Relaxed structures: P212121 KAs(001) on P-3m1 MgBr2(0001)

3 cells of KAs(001) on 10 of MgBr2(0001), with [010] along [1-100]; the film is strained by −0.2% and −0.4% in the plane and +0.5% along its normal. The learned potential PET-MAD placed the film on the substrate, for up to three pairs of terminations. DFT then relaxed up to 6 Å on each side of the interface, with the rest of the substrate held and the rest of the film rigid, and the same atoms of each slab alone.

The interface (As48Br60K48Mg30), relaxed in r2SCAN+rVV10:
186
Lattice="0 6.6227 0 -19.1181 0 0 0 0 53.76" pbc="T T F"
Br -17.204 1.105 6.777
Br -13.381 1.105 6.777
Br -9.557 1.105 6.777
Br -5.733 1.105 6.777
Br -1.91 1.105 6.777
Br -19.116 4.416 6.777
Br -15.292 4.416 6.777
Br -11.469 4.416 6.777
Br -7.645 4.416 6.777
Br -3.821 4.416 6.777
Mg -15.294 0.002 8.28
Mg -11.471 0.002 8.28
Mg -7.647 0.002 8.28
Mg -3.823 0.002 8.28
Mg 0 0.002 8.28
Mg -17.206 3.314 8.28
Mg -13.383 3.314 8.28
Mg -9.559 3.314 8.28
Mg -5.735 3.314 8.28
Mg -1.912 3.314 8.28
Br -19.116 2.209 9.774
Br -15.292 2.209 9.774
Br -11.468 2.209 9.774
Br -7.645 2.209 9.774
Br -3.821 2.209 9.774
Br -17.204 5.52 9.774
Br -13.38 5.52 9.774
Br -9.557 5.52 9.774
Br -5.733 5.52 9.774
Br -1.909 5.52 9.774
Br -17.206 1.104 13.034
Br -13.383 1.104 13.034
Br -9.559 1.104 13.034
Br -5.735 1.104 13.034
Br -1.912 1.104 13.034
Br -15.294 4.415 13.034
Br -11.471 4.415 13.034
Br -7.647 4.415 13.034
Br -3.824 4.415 13.034
Br 0 4.415 13.034
Mg -15.294 0 14.532
Mg -11.471 0 14.532
Mg -7.647 0 14.532
Mg -3.824 0 14.532
Mg 0 0 14.532
Mg -17.206 3.311 14.532
Mg -13.383 3.311 14.532
Mg -9.559 3.311 14.532
Mg -5.735 3.311 14.532
Mg -1.912 3.311 14.532
Br -15.294 2.208 16.029
Br -11.471 2.208 16.029
Br -7.647 2.208 16.029
Br -3.824 2.208 16.029
Br 0 2.208 16.029
Br -17.206 5.519 16.029
Br -13.383 5.519 16.029
Br -9.559 5.519 16.029
Br -5.735 5.519 16.029
Br -1.912 5.519 16.029
Br -17.183 1.132 19.201
Br -13.381 1.145 19.229
Br -9.558 1.127 19.196
Br -1.919 1.126 19.197
Br -5.73 1.161 19.221
Br -15.278 4.427 19.233
Br -7.637 4.447 19.223
Br -3.823 4.448 19.227
Br -19.111 4.453 19.213
Br -11.484 4.463 19.236
Mg -15.285 0.01 20.704
Mg -7.627 0.044 20.693
Mg -3.835 0.036 20.708
Mg -19.101 0.06 20.687
Mg -11.484 0.065 20.722
Mg -17.213 3.333 20.713
Mg -9.568 3.325 20.682
Mg -1.896 3.322 20.695
Mg -13.364 3.344 20.768
Mg -5.731 3.367 20.753
Br -19.116 2.229 22.205
Br -15.294 2.219 22.225
Br -11.448 2.248 22.237
Br -7.656 2.243 22.22
Br -3.812 2.242 22.222
Br -17.206 5.552 22.207
Br -9.554 5.58 22.184
Br -5.73 5.574 22.235
Br -1.893 5.568 22.196
Br -13.391 5.565 22.254
K -15.632 4.174 24.947
K -9.193 3.908 24.956
K -2.915 4.088 24.992
As -5.975 3.637 25.949
As -18.752 3.738 25.919
As -12.343 3.684 25.91
K -13.861 0.844 26.232
K -1.074 0.821 26.244
K -7.451 0.751 26.274
As -17.13 1.987 26.714
As -10.785 1.902 26.76
As -4.366 1.897 26.773
As -13.938 4.455 27.643
As -7.59 4.38 27.673
As -1.217 4.443 27.677
K -4.436 5.544 28.228
K -17.178 5.615 28.198
K -10.788 5.554 28.189
As -9.142 2.623 28.506
As -15.508 2.708 28.475
As -2.742 2.655 28.516
K -18.65 2.508 29.652
K -12.304 2.499 29.652
K -5.903 2.486 29.667
K -14.468 5.935 30.522
K -8.096 5.935 30.522
K -1.723 5.935 30.522
As -17.674 6.091 31.692
As -11.301 6.091 31.692
As -4.928 6.091 31.692
K -15.972 2.334 32.038
K -9.599 2.334 32.038
K -3.227 2.334 32.038
As -12.82 1.194 32.628
As -6.448 1.194 32.628
As -0.075 1.194 32.628
As -15.995 5.345 33.388
As -9.623 5.345 33.388
As -3.25 5.345 33.388
K -12.786 4.211 33.973
K -6.413 4.211 33.973
K -0.041 4.211 33.973
As -14.496 0.454 34.329
As -8.123 0.454 34.329
As -1.751 0.454 34.329
K -17.662 0.607 35.495
K -11.289 0.607 35.495
K -4.916 0.607 35.495
K -15.504 3.924 36.324
K -9.131 3.924 36.324
K -2.759 3.924 36.324
As -18.674 3.757 37.49
As -12.301 3.757 37.49
As -5.928 3.757 37.49
K -14.005 0.903 37.843
K -7.633 0.903 37.843
K -1.26 0.903 37.843
As -17.161 2.036 38.428
As -10.788 2.036 38.428
As -4.416 2.036 38.428
As -13.965 4.516 39.191
As -7.593 4.516 39.191
As -1.22 4.516 39.191
K -17.185 5.648 39.779
K -10.812 5.648 39.779
K -4.44 5.648 39.779
As -15.482 2.792 40.127
As -9.11 2.792 40.127
As -2.737 2.792 40.127
K -18.686 2.623 41.296
K -12.314 2.623 41.296
K -5.941 2.623 41.296
K -14.499 5.876 42.153
K -8.126 5.876 42.153
K -1.753 5.876 42.153
As -17.663 6.054 43.308
As -11.29 6.054 43.308
As -4.917 6.054 43.308
K -15.996 2.317 43.664
K -9.623 2.317 43.664
K -3.251 2.317 43.664
As -12.837 1.171 44.181
As -6.464 1.171 44.181
As -0.091 1.171 44.181
As -16.058 5.319 45.069
As -9.685 5.319 45.069
As -3.312 5.319 45.069
K -12.974 4.189 45.519
K -6.601 4.189 45.519
K -0.229 4.189 45.519
As -14.449 0.435 45.909
As -8.076 0.435 45.909
As -1.703 0.435 45.909
K -17.569 0.756 46.994
K -11.197 0.756 46.994
K -4.824 0.756 46.994
